Relaxed point defects in W5Se10Hf3F6Cl6 (Amm2)

Each is one defect in a periodic cell, named by the atoms that it adds and removes. Nearby atoms may have rearranged, and its site needn't be the most stable one. Unless it was free, the lattice is the bulk crystal's, which may come from another functional.

Hf in place of one Se atom (Cl18F18Hf10Se29W15, charge +1, atomic moments summing to 0.9 μB), relaxed in r2SCAN+rVV10:
90
Lattice="0 8.3804 8.6223 0 8.3804 -8.6223 -14.528 0 0" pbc="T T T"
W -14.503 8.32 -8.549
Hf -7.292 8.371 -8.199
Cl -4.96 8.534 -8.216
Se -1.679 8.245 -6.682
F -7.524 9.68 -6.652
F -7.236 7.108 -6.621
Se -12.863 8.385 -6.646
W -14.483 6.654 -5.681
W -0.107 9.974 -5.715
Hf -7.495 11.309 -5.48
Cl -5.204 11.323 -5.414
Hf -7.135 5.598 -5.275
Cl -9.475 5.513 -5.19
Cl -4.8 5.723 -5.194
F -7.709 10.105 -3.864
Se -12.824 6.641 -3.762
Se -1.59 6.632 -3.753
Se -12.838 10.039 -3.843
F -7.185 6.902 -3.709
Se -1.666 10.003 -3.733
Cl -5.118 9 -2.856
W -14.458 4.96 -2.788
W -14.487 8.326 -2.841
W -14.512 11.674 -2.833
Cl -9.698 8.239 -2.673
Cl -5.042 13.602 -2.635
Hf -7.386 8.55 -2.524
Hf -7.352 13.922 -2.456
Hf -7.233 2.849 -2.409
Cl -4.906 2.642 -2.276
Cl -9.568 3.036 -2.311
Cl -9.687 13.992 -2.281
F -7.123 4.585 -1.356
F -7.368 12.388 -1.148
F -6.994 7.263 -0.998
Se -1.599 1.635 -0.877
Se -1.601 4.952 -0.886
Se -12.847 8.315 -0.906
Se -1.604 8.332 -0.915
F -7.577 9.75 -0.903
Se -12.836 11.674 -0.93
Se -1.602 11.681 -0.895
Se -12.845 15.034 -0.913
Se -1.598 15.018 -0.926
F -7.122 15.237 -0.931
Se -12.83 1.646 -0.791
F -7.361 1.634 -0.772
Se -12.838 4.945 -0.804
W -14.471 13.349 0.045
W -14.506 6.648 0.074
W -14.476 10.003 0.05
W -14.511 3.299 0.189
Cl -9.503 5.934 0.237
Cl -9.618 16.553 0.196
Hf -7.162 5.737 0.315
Cl -5.003 10.913 0.353
Hf -7.324 11.208 0.495
Cl -4.852 5.529 0.566
Cl -9.647 11.354 0.738
F -7.43 4.062 1.461
F -7.072 12.858 1.644
Se -1.676 6.723 1.945
Se -1.747 3.292 1.982
Se -12.855 6.585 1.967
F -7.177 6.904 1.983
Se -12.819 9.981 1.972
Se -1.583 10.01 1.986
Se -1.577 13.335 1.975
Se -12.819 13.367 1.967
F -7.293 10.038 2.156
Hf -12.588 3.261 2.458
Cl -9.94 3.06 2.838
W -0.094 4.987 2.885
W -14.476 8.314 2.942
W -14.449 11.673 2.937
Cl -9.605 8.283 3.122
Cl -4.934 8.445 3.293
Hf -7.275 8.408 3.358
F -7.629 4.459 4.435
F -7.083 12.298 4.486
Se -12.83 4.915 4.755
Se -1.648 4.971 4.87
F -7.294 7.087 4.885
Se -12.815 8.326 4.865
Se -1.583 8.34 4.87
F -7.376 9.664 4.948
Se -12.805 11.676 4.863
Se -1.567 11.673 4.861
W -14.478 6.641 5.774
W -14.453 10.01 5.839

Hf in place of one Se atom (Cl18F18Hf10Se29W15, charge +3, atomic moments summing to 0.8 μB), loosely relaxed in r2SCAN+rVV10:
90
Lattice="0 8.3804 8.6223 0 8.3804 -8.6223 -14.528 0 0" pbc="T T T"
W -14.406 8.417 -8.564
Hf -7.31 8.287 -8.183
Cl -4.984 8.552 -8.086
Se -12.76 8.444 -6.658
F -7.695 9.625 -6.665
F -7.267 7.079 -6.562
Se -1.536 8.398 -6.639
W -14.442 10.115 -5.753
W -14.393 6.713 -5.714
Hf -7.611 11.186 -5.425
Cl -5.34 11.159 -5.373
Cl -9.515 5.461 -5.196
Hf -7.17 5.555 -5.23
Cl -4.841 5.733 -5.06
Se -12.744 6.694 -3.801
Se -1.514 6.688 -3.789
F -7.847 9.993 -3.827
Se -1.535 10.03 -3.819
Se -12.776 10.071 -3.846
F -7.305 6.795 -3.603
W -14.416 11.728 -2.88
W -14.392 5.008 -2.849
W -14.392 8.364 -2.837
Cl -5.234 8.862 -2.774
Cl -5.087 13.602 -2.843
Cl -9.826 8.2 -2.621
Hf -7.38 13.867 -2.457
Cl -9.602 2.774 -2.397
Hf -7.249 2.788 -2.387
Hf -7.509 8.463 -2.45
Cl -9.704 13.859 -2.164
Cl -4.929 2.891 -2.107
F -7.405 4.503 -1.276
F -7.28 12.316 -1.171
Se -1.536 1.678 -0.908
Se -12.717 5.005 -0.92
Se -1.497 5.005 -0.897
F -7.348 7.15 -0.891
Se -12.741 8.38 -0.91
Se -1.523 8.357 -0.917
Se -12.77 11.718 -0.943
Se -1.519 11.717 -0.928
Se -12.768 15.09 -0.908
F -7.073 15.15 -0.908
Se -1.517 15.089 -0.917
F -7.343 1.529 -0.79
Se -12.722 1.685 -0.839
F -7.588 9.676 -0.831
W -14.389 6.702 0.042
W -14.403 10.034 0.044
W -14.403 13.404 0.04
Cl -9.626 16.463 0.134
W -14.423 3.308 0.151
Cl -4.938 10.891 0.334
Hf -7.339 5.621 0.4
Cl -9.803 5.565 0.536
Hf -7.256 11.182 0.513
Cl -5.053 5.475 0.574
Cl -9.582 11.37 0.747
F -7.541 3.948 1.536
Hf -12.083 4.203 1.526
F -7.022 12.823 1.685
Se -12.743 13.417 1.938
Se -1.618 3.353 1.97
Se -12.708 6.721 1.971
Se -1.505 6.7 1.964
F -7.43 6.829 2.009
Se -1.524 10.048 1.972
Se -12.748 10.063 1.96
Se -1.527 13.412 1.954
F -7.206 10 2.169
Cl -10.198 2.943 2.764
W -14.434 4.948 2.899
W -14.39 8.393 2.945
W -14.395 11.738 2.907
Cl -4.979 8.127 3.172
Cl -9.636 8.486 3.159
Hf -7.297 8.369 3.37
F -7.766 4.36 4.449
F -7.142 12.241 4.513
Se -12.742 4.981 4.792
Se -1.546 5.029 4.835
Se -1.509 8.393 4.847
Se -12.736 11.728 4.811
Se -1.515 11.73 4.835
F -7.46 7.041 4.888
Se -12.736 8.388 4.87
F -7.167 9.601 4.969
W -14.395 6.691 5.77
W -14.38 10.071 5.823

W in place of one F atom (Cl18F17Hf9Se30W16, charge -1), loosely relaxed in r2SCAN+rVV10:
90
Lattice="0 8.3804 8.6223 0 8.3804 -8.6223 -14.528 0 0" pbc="T T T"
Hf -7.262 8.906 -8.07
F -7.385 7.113 -7.002
Se -12.855 8.461 -6.705
Se -1.633 8.456 -6.7
F -7.67 9.337 -5.991
W -14.506 6.782 -5.752
W -14.511 10.131 -5.745
Cl -4.848 6.162 -5.632
Hf -7.168 5.83 -5.457
Cl -9.52 5.738 -5.401
Hf -6.841 11.135 -5.101
Cl -4.797 9.983 -4.979
Cl -9.352 11.511 -4.828
F -6.956 4.353 -4.063
F -7.206 7.053 -3.869
Se -12.855 6.78 -3.832
Se -1.637 6.797 -3.837
Se -12.849 10.132 -3.829
Se -1.619 10.134 -3.817
F -6.829 12.639 -3.644
F -7.251 9.856 -3.388
Cl -9.385 2.997 -2.936
W -14.521 5.116 -2.886
W -14.502 8.458 -2.871
W -14.502 11.816 -2.881
Cl -9.704 8.188 -2.479
Cl -9.531 13.874 -2.287
Hf -7.186 14.14 -2.265
Hf -7.358 8.173 -2.176
Cl -5 8.061 -1.975
F -6.806 3.955 -1.204
Se -12.878 1.772 -0.971
Se -1.646 1.759 -0.963
Se -12.881 5.115 -0.967
Se -1.654 5.113 -0.966
Se -1.634 8.473 -0.957
Se -12.853 11.814 -0.966
Se -1.627 11.821 -0.966
Se -12.858 15.179 -0.962
F -7.493 6.701 -0.862
Se -12.862 8.458 -0.942
F -7.029 12.624 -0.923
Se -1.63 15.171 -0.95
F -7.428 15.601 -0.912
F -7.464 9.615 -0.744
Cl -9.638 0.924 -0.06
W -14.512 0.089 -0.001
W 0.001 3.436 -0.007
W 0.001 6.786 -0.002
W -14.51 10.142 -0.001
W -14.501 13.493 -0.01
Cl -9.786 4.549 0.376
Cl -4.936 0.646 0.462
Cl -4.909 10.953 0.484
Hf -7.247 11.175 0.497
Cl -9.572 11.518 0.487
Hf -7.356 4.588 0.729
W -8.757 2.646 1.515
Se -12.871 3.426 1.913
Se -1.645 3.421 1.921
F -7.718 6.386 1.935
Se -12.873 6.779 1.912
Se -1.648 6.782 1.917
F -7.451 9.752 1.902
Se -12.859 10.129 1.918
Se -1.637 10.138 1.916
F -7.076 12.615 1.909
Se -12.852 13.487 1.907
Se -1.626 13.487 1.903
Cl -5.409 4.505 2.246
Cl -5.171 7.993 2.626
W -14.521 5.105 2.868
W -14.519 8.458 2.873
W -14.506 11.813 2.86
Hf -7.489 8.049 3.043
Cl -9.824 8.299 2.988
F -7.309 9.528 4.485
F -7.405 6.93 4.702
Se -12.864 5.118 4.779
Se -1.639 5.104 4.79
Se -12.872 8.466 4.794
Se -1.651 8.46 4.789
Se -12.866 11.818 4.785
Se -1.631 11.828 4.768
Cl -4.757 10.808 5.39
W -14.519 6.788 5.745
W 0.001 10.144 5.737
Hf -7.05 11.088 5.813
Cl -4.88 6.236 6.363
F -7.08 9.692 7.215

W in place of one F atom (Cl18F17Hf9Se30W16, charge -3), loosely relaxed in r2SCAN+rVV10:
90
Lattice="0 8.3804 8.6223 0 8.3804 -8.6223 -14.528 0 0" pbc="T T T"
Cl -4.648 8.522 -8.416
Cl -9.479 8.469 -8.184
Hf -7 8.549 -8.159
Se -12.858 8.407 -6.683
Se -1.638 8.408 -6.676
W -8.178 8.421 -5.859
W -14.513 6.729 -5.732
W -14.512 10.086 -5.731
Cl -9.691 6.18 -5.414
Cl -4.767 11.049 -5.444
Cl -4.896 5.578 -5.254
Cl -9.606 10.371 -5.265
Hf -7.117 10.779 -5.336
Hf -7.241 5.822 -5.182
F -7.697 4.027 -4.107
Se -12.861 6.74 -3.811
Se -1.647 6.734 -3.818
Se -12.864 10.079 -3.807
Se -1.649 10.081 -3.818
F -7.112 10.449 -3.306
F -7.209 6.303 -3.196
Hf -7.311 8.397 -3.233
W -14.516 5.062 -2.868
W -14.523 8.408 -2.855
W -14.522 11.756 -2.868
Cl -4.966 8.314 -2.723
Cl -5.055 3.136 -2.589
Hf -7.401 2.916 -2.484
Cl -4.958 13.619 -2.476
Hf -7.314 13.881 -2.488
Cl -9.708 2.402 -2.411
Cl -9.681 14.115 -2.421
Cl -9.517 8.315 -2.325
F -7.598 4.435 -1.188
Se -12.859 5.063 -0.953
Se -1.638 5.054 -0.95
Se -12.869 11.758 -0.95
Se -1.648 11.762 -0.951
F -7.456 12.504 -1.03
F -7.168 15.313 -1.041
Se -12.862 1.698 -0.936
Se -1.637 1.71 -0.942
Se -12.867 8.412 -0.936
Se -1.652 8.407 -0.938
Se -12.864 15.115 -0.937
Se -1.644 15.113 -0.942
F -7.157 1.788 -0.814
F -7.201 9.751 -0.735
F -7.28 7.086 -0.452
W -14.519 0.028 0.02
W -14.506 3.383 0.008
W -14.519 6.734 0.012
W -14.525 10.084 0.013
W -14.519 13.435 0.007
Cl -4.999 5.175 0.524
Hf -7.311 11.192 0.508
Hf -7.352 5.487 0.56
Cl -4.948 11.465 0.62
Cl -9.69 11.134 0.663
Cl -9.717 5.463 0.861
F -7.181 15.173 1.589
F -7.403 3.71 1.666
Se -12.853 3.379 1.929
Se -1.632 3.379 1.919
Se -12.87 6.743 1.934
Se -1.647 6.729 1.93
Se -12.873 10.077 1.933
Se -1.652 10.084 1.933
F -7.42 12.705 1.923
Se -12.863 13.43 1.923
Se -1.643 13.439 1.924
F -7.206 9.895 2.09
F -7.175 6.632 2.269
W -14.514 5.055 2.878
W 0.001 8.408 2.893
W -14.521 11.76 2.879
Cl -4.832 8.369 3.149
Cl -9.536 8.325 3.218
Hf -7.185 8.339 3.351
F -7.469 4.466 4.449
Se -12.866 5.049 4.796
Se -1.639 5.055 4.793
Se -12.865 8.407 4.81
Se -1.64 8.409 4.822
Se -12.865 11.767 4.794
Se -1.64 11.762 4.8
F -7.186 9.706 4.856
F -7.139 7.147 4.951
W -14.515 6.728 5.764
W -14.512 10.089 5.763

W in place of one F atom (Cl18F17Hf9Se30W16, charge -2, atomic moments summing to 0.9 μB), loosely relaxed in r2SCAN+rVV10:
90
Lattice="0 8.3804 8.6223 0 8.3804 -8.6223 -14.528 0 0" pbc="T T T"
Cl -4.673 8.499 -8.408
Hf -7.013 8.529 -8.253
Cl -9.48 8.505 -8.184
F -7.122 6.851 -6.982
Se -12.861 8.409 -6.68
Se -1.635 8.41 -6.671
W -8.193 8.431 -5.861
W -14.511 6.73 -5.727
W -14.511 10.088 -5.726
Cl -9.641 6.246 -5.457
Cl -4.741 10.862 -5.475
Hf -7.054 10.843 -5.301
Cl -4.875 5.699 -5.238
Hf -7.203 5.777 -5.176
Cl -9.565 10.359 -5.249
F -7.737 4.026 -4.143
Se -12.86 6.739 -3.806
Se -1.64 6.736 -3.81
Se -12.863 10.084 -3.803
Se -1.641 10.082 -3.809
F -7.113 10.465 -3.277
F -7.252 6.297 -3.192
Hf -7.34 8.4 -3.143
W -14.514 5.061 -2.862
W -14.518 11.761 -2.861
W -14.517 8.409 -2.85
Cl -5.005 8.298 -2.683
Cl -5.089 3.181 -2.64
Hf -7.427 2.918 -2.514
Cl -4.991 13.586 -2.509
Hf -7.34 13.863 -2.51
Cl -9.716 2.37 -2.428
Cl -9.69 14.126 -2.449
Cl -9.561 8.331 -2.287
F -7.614 4.416 -1.192
F -7.479 12.498 -1.045
F -7.196 15.295 -1.028
Se -12.863 1.699 -0.932
Se -1.637 1.714 -0.938
F -7.152 1.769 -0.852
Se -12.858 5.064 -0.947
Se -1.636 5.055 -0.945
Se -12.867 8.414 -0.927
Se -1.648 8.41 -0.934
Se -12.865 11.762 -0.945
Se -1.644 11.764 -0.946
Se -12.863 15.119 -0.933
Se -1.642 15.113 -0.938
F -7.221 9.745 -0.759
F -7.283 7.079 -0.488
W -14.52 0.029 0.023
W -14.505 3.384 0.013
W -14.518 6.735 0.017
W -14.522 10.088 0.018
W -14.515 13.438 0.012
Cl -5.01 5.13 0.525
Hf -7.353 5.49 0.544
Hf -7.314 11.182 0.496
Cl -4.963 11.495 0.613
Cl -9.682 11.169 0.698
Cl -9.703 5.423 0.875
F -7.377 3.712 1.705
Se -12.853 3.383 1.935
Se -1.627 3.384 1.926
Se -12.868 6.745 1.938
Se -1.646 6.732 1.934
Se -12.871 10.079 1.938
Se -1.649 10.087 1.936
F -7.396 12.733 1.916
Se -12.861 13.433 1.93
Se -1.637 13.439 1.928
F -7.197 9.902 2.086
F -7.164 6.619 2.259
W -14.512 5.06 2.883
W -14.525 8.41 2.896
W -14.518 11.761 2.885
Cl -4.828 8.362 3.132
Cl -9.521 8.315 3.19
Hf -7.175 8.333 3.339
F -7.494 4.429 4.419
Se -12.867 5.054 4.801
Se -1.637 5.057 4.798
Se -12.863 8.409 4.812
Se -1.639 8.411 4.824
F -7.184 9.7 4.849
Se -12.864 11.767 4.799
Se -1.636 11.763 4.804
F -7.137 7.134 4.946
W -14.513 6.732 5.768
W -14.51 10.089 5.767

W in place of one Cl atom (Cl17F18Hf9Se30W16, charge +1, atomic moments summing to 3.3 μB), loosely relaxed in r2SCAN+rVV10:
90
Lattice="0 8.3804 8.6223 0 8.3804 -8.6223 -14.528 0 0" pbc="T T T"
W -10.923 8.378 -8.511
Hf -7.968 8.386 -7.936
Cl -5.541 8.384 -7.853
Se -12.763 8.377 -6.728
Se -1.511 8.377 -6.736
F -7.929 7.062 -6.39
F -7.94 9.725 -6.406
W -14.409 6.665 -5.789
W -14.409 10.09 -5.789
Cl -5.102 5.727 -5.395
Cl -5.107 11.038 -5.398
Hf -7.422 5.512 -5.19
Hf -7.426 11.258 -5.19
Cl -9.715 5.068 -4.938
Cl -9.72 11.698 -4.932
F -7.112 3.956 -3.896
Se -1.556 6.693 -3.881
Se -1.556 10.06 -3.882
F -7.115 12.798 -3.878
Se -12.786 6.69 -3.845
Se -12.786 10.063 -3.845
F -7.405 9.946 -3.651
F -7.399 6.802 -3.633
W -14.445 5.016 -2.913
W -14.443 8.377 -2.919
Cl -4.902 8.381 -2.857
W -14.445 11.737 -2.913
Cl -9.687 2.662 -2.437
Hf -7.19 8.383 -2.371
Cl -9.688 14.111 -2.436
Hf -7.326 2.675 -2.317
Hf -7.327 14.096 -2.313
Cl -9.538 8.38 -2.238
Cl -5.029 2.325 -2.092
Cl -5.029 14.441 -2.091
F -7.291 4.359 -1.211
F -7.294 12.426 -1.19
Se -12.768 1.711 -1.016
Se -1.541 1.658 -0.98
Se -12.798 5.038 -0.997
Se -1.568 5.014 -0.998
Se -12.809 8.377 -0.986
Se -1.579 8.377 -1.005
Se -12.799 11.717 -0.996
Se -1.569 11.74 -0.998
Se -12.768 15.042 -1.015
Se -1.541 15.097 -0.98
F -6.956 9.701 -0.854
F -6.954 7.087 -0.835
F -7.66 1.502 -0.693
F -7.66 15.271 -0.692
W -14.436 3.357 -0.026
W -14.458 6.703 -0.038
W -14.459 10.051 -0.037
W -14.437 13.397 -0.026
Hf -7.185 5.535 0.442
Cl -9.518 5.768 0.374
Cl -9.517 10.995 0.38
Hf -7.185 11.233 0.447
Cl -4.864 5.218 0.527
Cl -4.862 11.54 0.535
F -7.433 4.009 1.743
F -7.429 12.771 1.736
Se -1.566 3.343 1.881
Se -12.775 3.389 1.876
Se -12.806 6.71 1.875
Se -1.583 6.705 1.877
Se -12.807 10.044 1.875
Se -1.584 10.048 1.879
Se -12.776 13.365 1.876
Se -1.567 13.412 1.881
F -7.087 6.837 1.986
F -7.089 9.92 1.981
W -14.453 5.033 2.83
W -14.456 8.377 2.84
W -14.454 11.721 2.83
Cl -9.531 8.378 2.969
Hf -7.209 8.381 3.295
Cl -4.86 8.382 3.349
Se -12.804 5.031 4.74
Se -12.783 8.375 4.74
Se -12.804 11.722 4.739
Se -1.574 5.035 4.755
F -7.36 7.082 4.821
Se -1.579 8.377 4.762
F -7.362 9.68 4.822
Se -1.575 11.719 4.755
W -14.443 6.713 5.7
W -14.443 10.04 5.699
W -14.406 8.377 8.58

W in place of one Cl atom (Cl17F18Hf9Se30W16, charge +2, atomic moments summing to 3.9 μB), loosely relaxed in r2SCAN+rVV10:
90
Lattice="0 8.3804 8.6223 0 8.3804 -8.6223 -14.528 0 0" pbc="T T T"
W -11.12 8.38 -8.532
Hf -7.981 8.378 -7.979
Cl -5.667 8.373 -7.828
Se -1.48 8.382 -6.726
Se -12.739 8.382 -6.625
F -8.045 7.037 -6.455
F -8.044 9.724 -6.46
W -14.391 6.667 -5.757
W -14.391 10.097 -5.757
Cl -5.166 5.799 -5.46
Cl -5.168 10.952 -5.469
Hf -7.473 5.51 -5.208
Hf -7.473 11.247 -5.21
Cl -9.76 5.063 -4.923
Cl -9.761 11.686 -4.926
F -7.117 3.969 -3.91
Se -1.542 6.689 -3.858
Se -1.542 10.072 -3.858
F -7.117 12.788 -3.911
Se -12.763 6.698 -3.812
Se -12.763 10.065 -3.811
F -7.446 6.81 -3.661
F -7.445 9.943 -3.667
W -14.42 5.014 -2.896
W -14.429 8.381 -2.897
Cl -4.913 8.378 -2.93
W -14.42 11.748 -2.897
Cl -9.727 2.697 -2.455
Cl -9.725 14.054 -2.463
Hf -7.186 8.379 -2.385
Hf -7.375 2.687 -2.345
Hf -7.373 14.073 -2.348
Cl -9.53 8.379 -2.212
Cl -5.11 2.232 -2.015
Cl -5.106 14.521 -2.02
F -7.316 4.354 -1.221
F -7.311 12.411 -1.218
Se -12.717 1.734 -1.017
Se -1.48 1.652 -0.97
Se -1.544 5.009 -0.982
Se -12.763 5.051 -0.985
Se -12.782 8.381 -0.97
Se -1.562 8.382 -0.982
Se -12.763 11.712 -0.985
Se -1.543 11.753 -0.982
Se -12.718 15.029 -1.018
Se -1.479 15.111 -0.969
F -6.927 7.065 -0.866
F -6.928 9.7 -0.871
F -7.77 1.502 -0.698
F -7.771 15.258 -0.704
W -14.393 3.363 -0.014
W -14.433 6.705 -0.029
W -14.432 10.058 -0.028
W -14.394 13.401 -0.014
Hf -7.177 5.533 0.434
Cl -9.508 5.784 0.378
Cl -9.509 10.982 0.372
Hf -7.177 11.229 0.433
Cl -4.865 5.155 0.514
Cl -4.864 11.599 0.521
F -7.462 4 1.728
F -7.46 12.767 1.723
Se -12.75 3.381 1.893
Se -1.543 3.351 1.887
Se -12.77 6.71 1.88
Se -1.554 6.713 1.893
Se -12.77 10.054 1.881
Se -1.554 10.053 1.894
Se -12.751 13.382 1.893
Se -1.543 13.414 1.888
F -7.046 6.822 1.987
F -7.055 9.933 1.98
W -14.422 5.035 2.835
W -14.415 8.382 2.845
W -14.422 11.729 2.836
Cl -9.52 8.376 2.909
Hf -7.205 8.38 3.28
Cl -4.86 8.386 3.405
Se -12.772 5.021 4.739
Se -12.731 8.381 4.735
Se -12.772 11.741 4.739
Se -1.541 5.051 4.764
F -7.395 7.071 4.803
Se -1.533 8.382 4.772
F -7.4 9.693 4.799
Se -1.541 11.712 4.765
W -14.39 6.722 5.7
W -14.389 10.041 5.701
W -14.328 8.382 8.615
